Relaxed surfaces of Rh3RuP3 (Pnma)

Miller indices refer to the conventional cell with roughly a = 11.6 Å, b = 3.3 Å, c = 10.0 Å. A slab's termination, or an adsorbate's site, needn't be the most stable one. Unless it was free, the lattice is the bulk crystal's, which may come from another functional.

A (410) slab (48 P, 48 Rh and 16 Ru atoms), relaxed in r2SCAN:
112
Lattice="10.0367 0 0 0 17.6724 0 0 0 22.1108" pbc="T T F"
P 4.107 0.936 7.266
P 2.431 5.403 7.298
P 0.911 9.772 7.266
P 2.587 14.239 7.298
P 9.414 5.483 7.355
P 5.641 14.32 7.355
Rh 9.524 7.769 7.517
Rh 5.531 16.605 7.517
Rh 3.789 3.354 7.577
Rh 1.229 12.19 7.577
Rh 2.194 7.805 7.7
Rh 2.824 16.641 7.7
Ru 0.893 3.786 7.916
Ru 4.126 12.622 7.916
Ru 9.193 1.121 7.97
Ru 5.862 9.958 7.97
Rh 6.122 1.688 8.128
P 5.841 4.228 8.138
Rh 7.299 6.059 8.077
Rh 8.933 10.525 8.128
P 9.214 13.064 8.138
Rh 7.756 14.896 8.077
Rh 4.414 6.136 8.194
P 7.55 8.572 8.235
Rh 0.604 14.973 8.194
P 7.505 17.408 8.235
P 4.219 8.511 8.398
P 0.8 17.348 8.398
P 9.272 2.865 9.353
P 0.831 7.343 9.423
P 5.783 11.701 9.353
P 4.188 16.179 9.423
P 2.408 2.963 9.461
P 2.61 11.8 9.461
Rh 3.812 0.911 9.593
Rh 1.207 9.747 9.593
Rh 9.463 5.292 9.735
Rh 5.592 14.129 9.735
Rh 7.137 3.617 9.909
Rh 2.165 5.521 9.885
Ru 5.977 7.884 9.931
Rh 7.918 12.453 9.909
Rh 2.853 14.357 9.885
Ru 9.078 16.72 9.931
Ru 1.039 1.179 10.132
Ru 3.98 10.016 10.132
Rh 8.876 8.168 10.276
Rh 6.179 17.004 10.276
P 5.868 1.778 10.421
Rh 4.322 3.726 10.445
P 7.491 6.165 10.377
P 9.187 10.615 10.421
Rh 0.697 12.562 10.445
P 7.564 15.002 10.377
P 4.299 6.096 10.478
P 0.719 14.932 10.478
P 9.317 0.594 11.632
P 5.738 9.43 11.632
P 2.473 0.524 11.734
Rh 9.34 2.963 11.665
P 0.849 4.911 11.69
P 2.546 9.36 11.734
Rh 5.715 11.8 11.665
P 4.169 13.747 11.69
Rh 1.161 7.358 11.835
Rh 3.857 16.194 11.835
Ru 6.057 5.51 11.979
Ru 8.998 14.346 11.979
Rh 7.184 1.169 12.226
Rh 2.119 3.073 12.202
Ru 4.06 7.642 12.18
Rh 7.871 10.005 12.226
Rh 2.899 11.909 12.202
Ru 0.958 16.478 12.18
Rh 4.444 1.397 12.376
Rh 0.574 10.233 12.376
Rh 8.83 5.778 12.517
Rh 6.225 14.614 12.517
P 7.427 3.726 12.65
P 9.206 8.183 12.688
P 7.628 12.562 12.65
P 5.849 17.019 12.688
P 4.254 3.824 12.758
P 0.764 12.661 12.758
P 5.818 7.014 13.713
P 9.237 15.851 13.713
Rh 9.432 0.553 13.916
P 2.486 6.954 13.876
Rh 5.623 9.389 13.916
P 2.532 15.79 13.876
Rh 2.28 0.63 14.033
P 0.823 2.461 13.973
Rh 1.104 5.001 13.983
Rh 2.738 9.466 14.033
P 4.196 11.298 13.973
Rh 3.914 13.837 13.983
Ru 4.175 5.568 14.141
Ru 0.843 14.404 14.141
Ru 5.911 2.904 14.194
Ru 9.144 11.74 14.194
Rh 7.842 7.721 14.411
Rh 7.213 16.557 14.411
Rh 8.807 3.336 14.533
Rh 6.248 12.172 14.533
Rh 0.512 7.757 14.594
Rh 4.506 16.593 14.594
P 4.396 1.206 14.756
P 7.449 1.287 14.812
P 9.126 5.754 14.845
P 0.623 10.042 14.756
P 7.606 10.123 14.812
P 5.929 14.59 14.845

A (410) slab with F added as an adsorbate (1 F, 48 P, 48 Rh and 16 Ru atoms), relaxed in r2SCAN with the first 56 atoms held:
113
Lattice="10.0367 0 0 0 17.6724 0 0 0 22.1108" pbc="T T F"
P 4.107 0.936 6.016
P 2.431 5.403 6.048
P 0.911 9.772 6.016
P 2.587 14.239 6.048
P 9.414 5.483 6.105
P 5.641 14.32 6.105
Rh 3.789 3.354 6.327
Rh 9.524 7.769 6.267
Rh 1.229 12.19 6.327
Rh 5.531 16.605 6.267
Rh 2.194 7.805 6.45
Rh 2.824 16.641 6.45
Ru 9.193 1.121 6.72
Ru 0.893 3.786 6.666
Ru 5.862 9.958 6.72
Ru 4.126 12.622 6.666
Rh 7.299 6.059 6.827
Rh 7.756 14.896 6.827
Rh 6.122 1.688 6.878
P 5.841 4.228 6.888
Rh 4.414 6.136 6.944
Rh 8.933 10.525 6.878
P 9.214 13.064 6.888
Rh 0.604 14.973 6.944
P 7.55 8.572 6.985
P 7.505 17.408 6.985
P 4.219 8.511 7.148
P 0.8 17.348 7.148
P 9.272 2.865 8.103
P 5.783 11.701 8.103
P 2.408 2.963 8.211
P 0.831 7.343 8.173
P 2.61 11.8 8.211
P 4.188 16.179 8.173
Rh 3.812 0.911 8.343
Rh 1.207 9.747 8.343
Rh 9.463 5.292 8.485
Rh 5.592 14.129 8.485
Rh 2.165 5.521 8.635
Rh 2.853 14.357 8.635
Rh 7.137 3.617 8.659
Ru 5.977 7.884 8.681
Rh 7.918 12.453 8.659
Ru 9.078 16.72 8.681
Ru 1.039 1.179 8.882
Ru 3.98 10.016 8.882
Rh 8.876 8.168 9.026
Rh 6.179 17.004 9.026
P 7.491 6.165 9.127
P 7.564 15.002 9.127
P 5.868 1.778 9.171
Rh 4.322 3.726 9.195
P 4.299 6.096 9.228
P 9.187 10.615 9.171
Rh 0.697 12.562 9.195
P 0.719 14.932 9.228
P 9.304 0.592 10.378
Rh 9.331 2.961 10.417
P 0.847 4.903 10.434
P 5.749 9.438 10.382
Rh 5.728 11.798 10.424
P 4.172 13.744 10.444
P 2.456 0.497 10.485
P 2.549 9.355 10.476
Rh 1.164 7.361 10.59
Rh 3.847 16.186 10.578
Ru 6.058 5.507 10.728
Ru 8.979 14.327 10.724
Rh 2.113 3.062 10.939
Ru 4.067 7.642 10.933
Rh 7.167 1.167 10.981
Rh 7.897 10.024 11.005
Rh 2.905 11.904 10.953
Ru 0.946 16.443 10.952
Rh 4.427 1.38 11.134
Rh 0.594 10.26 11.148
Rh 8.832 5.775 11.268
Rh 6.217 14.603 11.295
P 7.414 3.719 11.406
P 9.209 8.171 11.437
P 5.828 17.01 11.443
P 4.248 3.813 11.506
P 7.643 12.543 11.451
P 0.775 12.664 11.475
P 9.194 15.854 12.44
P 5.82 7.007 12.466
P 2.493 6.931 12.621
Rh 9.412 0.542 12.66
P 0.813 2.45 12.709
Rh 1.104 4.982 12.727
Rh 5.629 9.384 12.669
P 4.196 11.288 12.733
Rh 3.908 13.823 12.743
P 2.475 15.732 12.651
Rh 2.25 0.609 12.781
Rh 2.747 9.449 12.78
Ru 5.9 2.886 12.949
Ru 4.184 5.554 12.893
Ru 0.748 14.371 12.948
Ru 9.148 11.732 13.065
Rh 7.847 7.707 13.163
Rh 7.184 16.555 13.174
Rh 8.798 3.325 13.28
Rh 0.519 7.725 13.347
Rh 6.236 12.168 13.308
Rh 4.468 16.573 13.339
P 4.368 1.188 13.506
P 0.637 9.994 13.49
P 7.619 10.12 13.525
P 7.433 1.273 13.576
P 9.126 5.733 13.596
P 5.897 14.594 13.619
F 9.936 13.16 14.43

A (410) slab with F added as an adsorbate (1 F, 48 P, 48 Rh and 16 Ru atoms), relaxed in r2SCAN with the first 56 atoms held:
113
Lattice="10.0367 0 0 0 17.6724 0 0 0 22.1108" pbc="T T F"
P 4.107 0.936 6.016
P 2.431 5.403 6.048
P 0.911 9.772 6.016
P 2.587 14.239 6.048
P 9.414 5.483 6.105
P 5.641 14.32 6.105
Rh 3.789 3.354 6.327
Rh 9.524 7.769 6.267
Rh 1.229 12.19 6.327
Rh 5.531 16.605 6.267
Rh 2.194 7.805 6.45
Rh 2.824 16.641 6.45
Ru 9.193 1.121 6.72
Ru 0.893 3.786 6.666
Ru 5.862 9.958 6.72
Ru 4.126 12.622 6.666
Rh 7.299 6.059 6.827
Rh 7.756 14.896 6.827
Rh 6.122 1.688 6.878
P 5.841 4.228 6.888
Rh 4.414 6.136 6.944
Rh 8.933 10.525 6.878
P 9.214 13.064 6.888
Rh 0.604 14.973 6.944
P 7.55 8.572 6.985
P 7.505 17.408 6.985
P 4.219 8.511 7.148
P 0.8 17.348 7.148
P 9.272 2.865 8.103
P 5.783 11.701 8.103
P 2.408 2.963 8.211
P 0.831 7.343 8.173
P 2.61 11.8 8.211
P 4.188 16.179 8.173
Rh 3.812 0.911 8.343
Rh 1.207 9.747 8.343
Rh 9.463 5.292 8.485
Rh 5.592 14.129 8.485
Rh 2.165 5.521 8.635
Rh 2.853 14.357 8.635
Rh 7.137 3.617 8.659
Ru 5.977 7.884 8.681
Rh 7.918 12.453 8.659
Ru 9.078 16.72 8.681
Ru 1.039 1.179 8.882
Ru 3.98 10.016 8.882
Rh 8.876 8.168 9.026
Rh 6.179 17.004 9.026
P 7.491 6.165 9.127
P 7.564 15.002 9.127
P 5.868 1.778 9.171
Rh 4.322 3.726 9.195
P 4.299 6.096 9.228
P 9.187 10.615 9.171
Rh 0.697 12.562 9.195
P 0.719 14.932 9.228
P 9.313 0.59 10.382
Rh 9.338 2.961 10.414
P 0.851 4.911 10.433
P 5.74 9.433 10.393
Rh 5.718 11.793 10.416
P 4.172 13.746 10.445
P 2.469 0.521 10.486
P 2.535 9.39 10.494
Rh 1.161 7.4 10.582
Rh 3.856 16.202 10.581
Ru 6.054 5.514 10.737
Ru 8.99 14.325 10.73
Rh 2.116 3.065 10.938
Ru 4.063 7.677 10.915
Rh 7.896 10.016 10.947
Rh 2.9 11.909 10.944
Ru 0.948 16.473 10.928
Rh 7.179 1.169 10.975
Rh 4.441 1.398 11.128
Rh 0.565 10.296 11.14
Rh 8.841 5.796 11.229
Rh 6.218 14.61 11.27
P 7.433 3.739 11.399
P 9.19 8.179 11.449
P 7.623 12.56 11.437
P 5.849 17.016 11.44
P 4.253 3.823 11.505
P 0.763 12.655 11.51
P 5.794 7.024 12.472
P 9.223 15.84 12.455
P 2.47 6.944 12.609
P 2.537 15.787 12.613
Rh 9.425 0.545 12.667
P 0.817 2.453 12.71
Rh 1.097 4.98 12.722
Rh 5.613 9.373 12.706
P 4.175 11.288 12.728
Rh 3.898 13.824 12.743
Rh 2.275 0.623 12.787
Rh 2.714 9.458 12.796
Ru 5.919 2.899 12.938
Ru 4.159 5.571 12.881
Ru 0.848 14.403 12.867
Ru 8.991 11.585 13.021
Rh 7.818 7.728 13.16
Rh 7.206 16.547 13.164
Rh 8.799 3.325 13.281
Rh 6.215 12.172 13.279
Rh 4.503 16.59 13.344
Rh 0.501 7.718 13.354
P 4.394 1.203 13.506
P 0.585 9.989 13.518
P 7.443 1.276 13.566
P 9.107 5.742 13.569
P 5.919 14.574 13.604
P 7.504 10.062 13.833
F 7.455 10.006 15.441
